Relaxed crystal structures

Tl4Zr3Se8 (R-3m), relaxed in r2SCAN+rVV10:
{"group": "R-3m", "cell": {"a": 7.828, "c": 22.819}, "sites": [["Zr", "9e", 0.5, 0, 0], ["Tl", "3b", 0, 0, 0.5], ["Tl", "9d", 0.5, 0, 0.5], ["Se", "6c", 0, 0, 0.2653], ["Se", "18h", 0.1698, 0.8302, 0.0647]]}

Tl2PbZrSe4 (I-42m), relaxed in r2SCAN+rVV10:
{"group": "I-42m", "cell": {"a": 7.99, "c": 7.483}, "sites": [["Zr", "2a", 0, 0, 0], ["Pb", "2b", 0, 0, 0.5], ["Tl", "4c", 0, 0.5, 0], ["Se", "8i", 0.178, 0.178, 0.2071]]}

ZrSnSi2Se6 (R3), relaxed in r2SCAN+rVV10:
{"group": "R3", "cell": {"a": 6.738, "c": 19.878}, "sites": [["Zr", "3a", 0, 0, 0.3333], ["Sn", "3a", 0, 0, 0.6665], ["Si", "3a", 0, 0, 0.0571], ["Si", "3a", 0, 0, 0.9436], ["Se", "9b", 0.3072, 0.9625, 0.088], ["Se", "9b", 0.6564, 0.9629, 0.9121]]}

ZrSnSi2Se6 (P312), relaxed in r2SCAN+rVV10:
{"group": "P312", "cell": {"a": 6.727, "c": 6.703}, "sites": [["Zr", "1c", "1/3", "2/3", 0], ["Sn", "1e", "2/3", "1/3", 0], ["Si", "2g", 0, 0, 0.1683], ["Se", "6l", 0.3082, 0.9641, 0.2612]]}

ZrSnSi2Se6 (P-31c), relaxed in r2SCAN+rVV10:
{"group": "P-31c", "cell": {"a": 6.731, "c": 13.362}, "sites": [["Sn", "2a", 0, 0, 0.25], ["Zr", "2d", "2/3", "1/3", 0.25], ["Si", "4f", "1/3", "2/3", 0.3345], ["Se", "12i", 0.6418, 0.6311, 0.3808]]}

PbZrSi2Se6 (P312), relaxed in r2SCAN+rVV10:
{"group": "P312", "cell": {"a": 6.765, "c": 6.788}, "sites": [["Zr", "1c", "1/3", "2/3", 0], ["Pb", "1e", "2/3", "1/3", 0], ["Si", "2g", 0, 0, 0.1666], ["Se", "6l", 0.3003, 0.9557, 0.2609]]}

ZrSnGe2Se6 (P312), relaxed in r2SCAN+rVV10:
{"group": "P312", "cell": {"a": 6.806, "c": 6.665}, "sites": [["Zr", "1c", "1/3", "2/3", 0], ["Sn", "1e", "2/3", "1/3", 0], ["Ge", "2g", 0, 0, 0.1762], ["Se", "6l", 0.3186, 0.9646, 0.2643]]}

ZrSnSi2Se6 (C2), relaxed in r2SCAN+rVV10:
{"group": "C2", "cell": {"a": 6.732, "b": 11.674, "c": 7.081, "beta": 108.37}, "sites": [["Zr", "2a", 0, 0.6667, 0], ["Sn", "2a", 0, 0.3318, 0], ["Si", "4c", 0.0561, -0.0012, 0.168], ["Se", "4c", 0.7607, 0.0183, 0.2596], ["Se", "4c", 0.2212, 0.8271, 0.2629], ["Se", "4c", 0.2766, 0.1525, 0.2592]]}

ZrSnSi2Se6 (Pc), relaxed in r2SCAN+rVV10:
{"group": "Pn", "cell": {"a": 9.952, "b": 7.386, "c": 6.683, "beta": 93.36}, "sites": [["Zr", "2a", 0.255, 0.1435, 0.959], ["Sn", "2a", 0.7811, 0.3195, 0.051], ["Si", "2a", 0.0713, 0.146, 0.4321], ["Si", "2a", 0.9473, 0.3563, 0.5912], ["Se", "2a", 0.2648, 0.2649, 0.3303], ["Se", "2a", 0.7484, 0.2101, 0.6387], ["Se", "2a", 0.935, 0.0121, 0.1891], ["Se", "2a", 0.0651, 0.4116, 0.8881], ["Se", "2a", 0.0929, 0.9447, 0.6919], ["Se", "2a", 0.9364, 0.6013, 0.3832]]}
